Relaxed structures: Cmcm Sr2Ta2O7(010) on Fd-3m Si(110)

3 cells of Sr2Ta2O7(010) on 3 of Si(110), with [10-1] along [1-1-2]; the film is strained by −2.9% and −4.5% in the plane and +3.2% along its normal. The learned potential PET-MAD placed the film on the substrate, for up to three pairs of terminations. DFT then relaxed up to 6 Å on each side of the interface, with the rest of the substrate held and the rest of the film rigid, and the same atoms of each slab alone.

The interface (6 H, 84 O, 72 Si, 24 Sr and 24 Ta atoms), relaxed in r2SCAN+rVV10:
210
Lattice="3.8403 5.431 0 -7.6806 5.431 0 0 0 64" pbc="T T F"
H 0.008 2.223 7.037
H -5.749 4.58 7.037
H -1.909 4.58 7.037
H 1.932 4.58 7.037
H -3.832 7.654 7.037
H 0.008 7.654 7.037
Si 0.008 1.355 8.254
Si -5.753 5.451 8.253
Si -1.913 5.451 8.253
Si 1.927 5.451 8.253
Si -3.832 6.786 8.254
Si 0.008 6.786 8.254
Si -3.835 2.723 10.153
Si 0.006 2.723 10.153
Si -5.754 4.077 10.152
Si -1.914 4.077 10.152
Si 1.927 4.077 10.152
Si -3.835 8.154 10.153
Si 0.004 1.359 12.066
Si -5.758 5.435 12.067
Si -1.918 5.435 12.067
Si 1.922 5.435 12.067
Si -3.836 6.79 12.066
Si 0.004 6.79 12.066
Si -3.84 2.716 13.98
Si 0 2.716 13.98
Si -5.76 4.073 13.98
Si -1.92 4.073 13.98
Si 1.92 4.073 13.98
Si -3.84 8.146 13.98
Si 0 1.358 15.9
Si -5.76 5.431 15.9
Si -1.92 5.431 15.9
Si 1.92 5.431 15.9
Si -3.84 6.789 15.9
Si 0 6.789 15.9
Si -3.84 2.716 17.821
Si 0 2.716 17.821
Si -5.76 4.073 17.821
Si -1.92 4.073 17.821
Si 1.92 4.073 17.821
Si -3.84 8.146 17.821
Si 0 1.358 19.741
Si -5.76 5.431 19.741
Si -1.92 5.431 19.741
Si 1.92 5.431 19.741
Si -3.84 6.789 19.741
Si 0 6.789 19.741
Si -3.84 2.716 21.661
Si 0 2.716 21.661
Si -5.76 4.073 21.661
Si -1.92 4.073 21.661
Si 1.92 4.073 21.661
Si -3.84 8.146 21.661
Si 0 1.358 23.581
Si -5.76 5.431 23.581
Si -1.92 5.431 23.581
Si 1.92 5.431 23.581
Si -3.84 6.789 23.581
Si 0 6.789 23.581
Si -3.822 2.716 25.531
Si -0.002 2.708 25.492
Si -1.913 4.083 25.493
Si -3.86 8.171 25.488
Si -1.907 9.479 25.481
Si 1.899 4.092 25.562
Si -1.916 5.558 27.34
Si 0.017 1.306 27.358
Si -5.77 5.374 27.391
Si -3.903 6.805 27.413
Si 0.052 6.817 27.506
Si 1.926 5.412 27.565
Si -1.851 3.672 28.606
Si -3.834 8.466 29.041
Si 0.004 2.522 29.318
Si -3.9 2.872 29.349
Si 1.774 4.021 29.538
Si -5.777 4.271 29.45
O -3.565 2.591 31.021
Sr -3.029 5.375 30.973
O 1.609 4.638 31.148
O -4.786 6.876 31.446
Sr -1.369 1.638 31.87
O -7.292 5.557 31.893
O -1.165 4.126 31.999
O -2.144 7.319 32.018
Sr -3.982 8.822 32.529
Ta 0.425 4.394 32.793
Ta -5.835 6.176 32.772
Ta -0.654 7.964 32.792
O -4.851 4.449 32.874
O 1.017 2.558 33.05
O 0.381 6.318 33.122
O 2.166 4.716 34.281
O -3.093 3.111 34.377
O -4.427 6.882 34.353
O -0.397 4.15 34.611
O -6.74 5.707 34.598
O -1.694 7.708 34.554
Ta -1.855 3.539 35.717
Ta 3.275 5.304 35.713
Ta -3.137 7.155 35.724
O -1.185 1.708 35.819
Sr 1.337 2.601 35.777
Sr -5.019 4.426 35.832
Sr 0.08 6.278 35.812
O -2.503 5.352 35.929
O -3.731 8.957 36.033
O -3.116 3.072 37.239
O -0.559 3.982 37.243
O 2.005 4.883 37.239
O -6.959 5.793 37.243
O -4.396 6.693 37.239
O -1.839 7.603 37.243
O 1.363 2.622 38.518
O -5.037 4.432 38.518
O 0.083 6.243 38.518
Sr -1.196 1.717 38.717
Sr -2.476 5.338 38.717
Sr -3.756 8.959 38.717
Ta 0.725 4.432 38.772
Ta -5.676 6.242 38.772
Ta -0.555 8.053 38.772
O -3.065 3.108 40.013
O -0.604 3.946 40.015
O 2.056 4.918 40.013
O -7.004 5.756 40.015
O -4.345 6.729 40.013
O -1.884 7.567 40.015
O -1.195 1.718 41.386
O -2.475 5.339 41.386
O -3.755 8.959 41.386
Ta -1.837 3.528 41.695
Ta 3.284 5.339 41.695
Ta -3.117 7.149 41.695
O -3.07 3.081 43.015
O -0.603 3.975 43.016
O 2.05 4.891 43.015
O -7.004 5.785 43.016
O -4.35 6.702 43.015
O -1.883 7.596 43.016
Sr 1.364 2.623 43.31
Sr -5.036 4.433 43.31
Sr 0.084 6.243 43.31
Sr -1.837 3.527 45.196
Sr 3.284 5.337 45.196
Sr -3.117 7.147 45.196
O 0.131 2.174 45.496
O -3.803 4.879 45.497
O -1.149 5.795 45.496
O 1.317 6.689 45.497
O -5.083 8.5 45.497
O -2.429 9.415 45.496
Ta 1.364 2.621 46.816
Ta -5.037 4.431 46.816
Ta 0.084 6.242 46.816
O 0.727 4.433 47.124
O -5.673 6.243 47.124
O -0.553 8.054 47.124
O 0.138 2.202 48.501
O -3.804 4.853 48.499
O -1.142 5.822 48.501
O 1.316 6.663 48.499
O -5.084 8.473 48.499
O -2.422 9.443 48.501
Ta -1.195 1.717 49.741
Ta -2.475 5.338 49.741
Ta -3.755 8.959 49.741
Sr 0.725 4.433 49.793
Sr -5.676 6.243 49.793
Sr -0.555 8.053 49.793
O -1.834 3.528 49.992
O 3.286 5.338 49.992
O -3.114 7.149 49.992
O 0.081 2.172 51.276
O -3.756 4.883 51.272
O -1.199 5.793 51.276
O 1.365 6.693 51.272
O -5.036 8.504 51.272
O -2.479 9.413 51.276
O 0.723 4.432 52.551
O -5.677 6.243 52.551
O -0.557 8.053 52.551
Ta 1.366 2.621 52.796
Sr -1.833 3.529 52.771
Ta -5.035 4.431 52.796
Sr 3.287 5.339 52.771
Ta 0.086 6.242 52.796
Sr -3.114 7.149 52.771
O 0.043 2.154 54.053
O -3.723 4.897 54.063
O -1.237 5.775 54.053
O 1.397 6.708 54.063
O -5.003 8.518 54.063
O -2.517 9.396 54.053
O -1.832 3.529 55.417
O 3.289 5.34 55.417
O -3.112 7.15 55.417
Ta -1.19 1.718 55.815
Ta -2.47 5.338 55.815
Ta -3.75 8.959 55.815
Sr 0.732 4.436 56.411
Sr -5.669 6.246 56.411
Sr -0.548 8.056 56.411
O 0.124 2.182 56.974
O -3.782 4.875 56.978
O -1.156 5.802 56.974
O 1.339 6.686 56.978
O -5.062 8.496 56.978
O -2.436 9.423 56.974

The strained slab of Cmcm Sr2Ta2O7(010) alone (84 O, 24 Sr and 24 Ta atoms), relaxed in r2SCAN+rVV10:
132
Lattice="3.8403 5.431 0 -7.6806 5.431 0 0 0 40.32" pbc="T T F"
Sr -2.871 5.288 7.241
O -3.268 2.905 7.38
O -4.622 6.908 7.549
O -0.847 4.116 7.734
O 1.93 4.687 7.67
O -7.052 5.587 7.687
Sr -1.267 1.628 7.891
O -1.991 7.4 7.92
Sr -3.826 8.903 8.639
Ta 0.572 4.406 8.845
Ta -5.766 6.23 8.798
Ta -0.527 8.009 8.815
O -4.85 4.49 9.027
O 0.948 2.483 9.192
O 0.374 6.324 9.282
O -3.144 3.119 10.538
O 2.104 4.639 10.505
O -4.468 6.884 10.492
O -6.818 5.617 10.595
O -1.773 7.724 10.62
O -0.467 4.141 10.682
Ta -1.843 3.546 11.808
Ta 3.283 5.294 11.816
Ta -3.126 7.167 11.813
O -1.196 1.697 11.921
Sr 1.333 2.596 11.864
Sr -5.013 4.435 11.882
Sr 0.082 6.279 11.874
O -2.526 5.352 12.053
O -3.742 8.948 12.196
O -3.118 3.07 13.342
O -0.561 3.98 13.346
O 2.002 4.88 13.342
O -6.962 5.79 13.346
O -4.398 6.691 13.342
O -1.841 7.6 13.346
O 1.361 2.619 14.622
O -5.04 4.43 14.622
O 0.081 6.24 14.622
Sr -1.198 1.715 14.821
Sr -2.478 5.336 14.821
Sr -3.758 8.956 14.821
Ta 0.722 4.43 14.876
Ta -5.678 6.24 14.876
Ta -0.558 8.05 14.876
O -3.067 3.106 16.117
O -0.606 3.944 16.119
O 2.053 4.916 16.117
O -7.007 5.754 16.119
O -4.347 6.726 16.117
O -1.886 7.564 16.119
O -1.198 1.716 17.49
O -2.478 5.336 17.49
O -3.758 8.957 17.49
Ta -1.839 3.526 17.799
Ta 3.281 5.337 17.799
Ta -3.119 7.147 17.799
O -3.072 3.078 19.119
O -0.606 3.972 19.119
O 2.048 4.889 19.119
O -7.006 5.783 19.119
O -4.353 6.699 19.119
O -1.886 7.593 19.119
Sr 1.362 2.62 19.414
Sr -5.039 4.431 19.414
Sr 0.082 6.241 19.414
Sr -1.839 3.524 21.3
Sr 3.281 5.335 21.3
Sr -3.119 7.145 21.3
O 0.129 2.172 21.6
O -3.805 4.877 21.601
O -1.151 5.792 21.6
O 1.315 6.687 21.601
O -5.086 8.497 21.601
O -2.431 9.413 21.6
Ta 1.361 2.619 22.919
Ta -5.039 4.429 22.919
Ta 0.081 6.239 22.919
O 0.725 4.43 23.228
O -5.675 6.241 23.228
O -0.555 8.051 23.228
O 0.135 2.199 24.605
O -3.806 4.85 24.603
O -1.145 5.82 24.605
O 1.314 6.66 24.603
O -5.087 8.471 24.603
O -2.425 9.441 24.605
Ta -1.198 1.715 25.845
Ta -2.478 5.336 25.845
Ta -3.758 8.956 25.845
Sr 0.723 4.43 25.897
Sr -5.678 6.24 25.897
Sr -0.558 8.051 25.897
O -1.837 3.526 26.096
O 3.284 5.336 26.096
O -3.117 7.146 26.096
O 0.079 2.17 27.38
O -3.758 4.88 27.376
O -1.201 5.79 27.38
O 1.362 6.691 27.376
O -5.038 8.501 27.376
O -2.482 9.411 27.38
O 0.721 4.43 28.655
O -5.68 6.24 28.655
O -0.559 8.05 28.655
Ta 1.364 2.619 28.9
Sr -1.836 3.526 28.875
Ta -5.037 4.429 28.9
Sr 3.284 5.337 28.875
Ta 0.083 6.239 28.9
Sr -3.116 7.147 28.875
O 0.04 2.152 30.157
O -3.726 4.895 30.167
O -1.24 5.773 30.157
O 1.395 6.705 30.167
O -5.006 8.516 30.167
O -2.52 9.393 30.157
O -1.834 3.527 31.521
O 3.286 5.337 31.521
O -3.114 7.147 31.521
Ta -1.192 1.715 31.919
Ta -2.472 5.336 31.919
Ta -3.752 8.957 31.919
Sr 0.729 4.433 32.515
Sr -5.671 6.243 32.515
Sr -0.551 8.054 32.515
O 0.122 2.179 33.078
O -3.784 4.873 33.082
O -1.158 5.8 33.078
O 1.336 6.683 33.082
O -5.064 8.493 33.082
O -2.438 9.421 33.078
